Relaxed surfaces of CaTe (P63/mmc)

Miller indices refer to the conventional cell with roughly a = 4.5 Å, c = 14.9 Å. A slab's termination, or an adsorbate's site, needn't be the most stable one. Unless it was free, the lattice is the bulk crystal's, which may come from another functional.

A (10-10) slab (12 Ca and 12 Te atoms), relaxed in r2SCAN+rVV10:
24
Lattice="4.4591 0 0 0 14.9327 0 0 0 27.8922" pbc="T T F"
Te 2.23 11.2 7.703
Ca 0 9.401 8.89
Ca 0 12.998 8.89
Te 2.23 0.022 10.037
Te 2.23 7.444 10.037
Ca 0 1.68 11.397
Ca 0 5.786 11.397
Te 0 11.2 11.549
Te 2.23 3.733 12.434
Ca 2.23 9.29 12.655
Ca 2.23 13.109 12.655
Te 0 0 13.946
Te 0 7.466 13.946
Ca 2.23 1.824 15.238
Ca 2.23 5.642 15.238
Te 2.23 11.2 15.458
Te 0 3.733 16.343
Ca 0 9.147 16.495
Ca 0 13.252 16.495
Te 2.23 7.488 17.855
Te 2.23 14.911 17.855
Ca 0 1.934 19.002
Ca 0 5.532 19.002
Te 2.23 3.733 20.189

A (11-28) slab (32 Ca and 32 Te atoms), relaxed in r2SCAN+rVV10:
64
Lattice="7.7233 0 0 0 23.262 0 0 0 25.0856" pbc="T T F"
Te 7.696 1.462 7.412
Te 2.297 7.291 7.447
Te 0.028 13.093 7.412
Te 5.426 18.922 7.447
Ca 1.074 4.355 7.69
Ca 1.307 10.239 7.737
Ca 6.649 15.986 7.69
Ca 6.417 21.87 7.737
Te 3.852 11.285 8.932
Te 3.871 22.916 8.932
Te 6.317 5.492 8.986
Ca 4.851 8.26 9.002
Te 1.406 17.123 8.986
Ca 2.872 19.891 9.002
Ca 5.281 2.473 9.074
Ca 2.443 14.104 9.074
Ca 1.313 0.891 10.24
Ca 6.41 12.522 10.24
Te 2.615 3.798 10.342
Te 7.563 9.589 10.342
Te 5.108 15.429 10.342
Te 0.16 21.22 10.342
Ca 1.216 6.76 10.371
Ca 6.508 18.391 10.371
Ca 2.512 10.762 11.787
Ca 5.211 22.393 11.787
Te 6.495 2.042 11.904
Ca 5.193 4.983 11.877
Te 3.801 7.857 11.861
Te 1.229 13.673 11.904
Ca 2.53 16.614 11.877
Te 3.922 19.488 11.861
Te 2.633 0.37 13.182
Te 0.06 6.186 13.225
Ca 6.392 9.06 13.209
Te 5.09 12.001 13.182
Te 7.663 17.817 13.225
Ca 1.331 20.691 13.209
Ca 1.349 3.281 13.299
Ca 6.374 14.912 13.299
Te 4.022 4.455 14.744
Ca 2.646 7.284 14.715
Te 1.247 10.245 14.744
Te 3.701 16.086 14.744
Ca 5.078 18.915 14.715
Te 6.477 21.876 14.744
Ca 5.175 1.521 14.845
Ca 2.549 13.152 14.845
Ca 6.304 11.57 16.012
Ca 1.419 23.201 16.012
Ca 6.734 5.783 16.084
Te 5.268 8.552 16.099
Ca 0.989 17.414 16.084
Te 2.456 20.183 16.099
Te 0.009 2.758 16.153
Te 7.714 14.389 16.153
Ca 2.555 3.804 17.348
Ca 5.168 15.435 17.348
Ca 2.788 9.688 17.396
Ca 4.936 21.319 17.396
Te 1.564 6.752 17.638
Te 6.159 18.383 17.638
Te 3.834 0.95 17.674
Te 3.889 12.581 17.674

A (10-13) slab (32 Ca and 32 Te atoms), relaxed in r2SCAN+rVV10 with the first 22 atoms held:
64
Lattice="8.9181 0 0 2.2295 18.8997 0 0 0 27.2245" pbc="T T F"
Te 2.23 3.326 11.432
Te 6.689 3.326 11.432
Ca 4.459 10.093 11.795
Ca 8.918 10.093 11.795
Te 4.459 7.064 12.704
Te 8.918 7.064 12.704
Ca 4.459 4.036 13.612
Ca 8.918 4.036 13.612
Te 2.23 10.803 13.975
Te 6.689 10.803 13.975
Ca 4.459 13.091 14.121
Ca 8.918 13.091 14.121
Te 2.23 15.331 14.229
Te 6.689 15.331 14.229
Ca 4.459 17.57 14.337
Ca 8.918 17.57 14.337
Te 4.459 0.958 14.483
Te 8.918 0.958 14.483
Ca 2.23 7.726 14.846
Ca 6.689 7.726 14.846
Te 2.23 4.697 15.755
Te 6.689 4.697 15.755
Te 2.229 15.45 7.919
Te 6.689 15.458 7.924
Te 4.459 0.994 8.039
Te 8.918 1.076 8.03
Ca 8.917 8.408 7.95
Ca 4.446 17.639 8.109
Ca 8.931 17.639 8.11
Ca 2.308 3.243 8.314
Ca 6.61 3.243 8.314
Te 4.458 5.514 8.334
Te 8.917 5.517 8.358
Ca 2.233 12.637 8.999
Ca 6.685 12.642 8.996
Te 2.25 9.574 9.504
Te 6.669 9.577 9.504
Ca 2.323 6.354 10.464
Ca 6.595 6.354 10.464
Te 4.459 13.194 10.996
Te 8.918 13.209 10.993
Ca 2.227 15.581 11.07
Ca 6.691 15.586 11.069
Ca 8.919 1.065 11.231
Te 4.453 17.73 11.228
Te 8.924 17.734 11.228
Ca 4.459 1.048 11.267
Ca 2.102 1.686 16.856
Ca 6.821 1.686 16.858
Te 4.46 8.385 17.121
Te 8.917 8.407 17.108
Ca 2.227 10.695 17.099
Ca 6.692 10.699 17.101
Ca 6.688 15.103 17.242
Ca 2.23 15.162 17.323
Te 4.45 12.889 17.365
Te 8.927 12.893 17.365
Te 4.463 17.328 17.619
Te 8.913 17.328 17.618
Ca 4.459 5.303 17.691
Ca 8.918 5.305 17.733
Te 4.462 2.513 18.835
Te 8.921 2.596 18.886
Ca 6.688 18.542 19.194

A (10-11) slab (24 Ca and 24 Te atoms), relaxed in r2SCAN+rVV10:
48
Lattice="8.9181 0 0 2.2295 15.424 0 0 0 26.236" pbc="T T F"
Te 8.931 0.278 7.443
Te 4.498 11.368 7.929
Te 8.879 11.375 7.963
Ca 6.691 9.329 8.656
Ca 2.229 9.435 8.72
Ca 2.241 13.102 9.164
Ca 6.945 1.343 9.335
Te 4.446 7.213 9.32
Te 8.93 7.175 9.282
Ca 1.978 1.335 9.362
Ca 6.671 12.732 9.6
Ca 2.247 5.278 10.217
Ca 6.67 5.295 10.219
Te 4.464 2.944 10.474
Te 8.912 3.127 10.912
Te 4.467 14.39 11.241
Te 8.904 14.398 11.213
Te 2.246 10.524 11.708
Te 6.677 10.452 11.755
Ca 8.952 8.342 12.241
Ca 4.426 8.358 12.278
Ca 4.47 0.492 12.857
Ca 8.901 0.477 12.935
Te 2.251 6.241 13.122
Te 6.667 6.282 13.114
Ca 8.936 12.047 13.301
Ca 4.448 12.032 13.379
Ca 4.492 4.165 13.958
Ca 8.884 4.182 13.995
Te 6.672 2 14.528
Te 2.242 2.071 14.481
Te 2.244 13.55 15.023
Te 6.68 13.557 14.995
Te 8.925 9.397 15.325
Te 4.454 9.579 15.762
Ca 2.248 7.228 16.017
Ca 6.671 7.245 16.019
Ca 4.477 15.215 16.636
Te 4.472 5.311 16.917
Ca 1.973 11.181 16.901
Ca 6.94 11.189 16.874
Te 8.906 5.348 16.955
Ca 8.907 14.845 17.072
Ca 6.689 3.089 17.516
Ca 2.227 3.194 17.58
Te 8.957 1.149 18.273
Te 4.421 1.156 18.308
Te 8.906 12.246 18.793
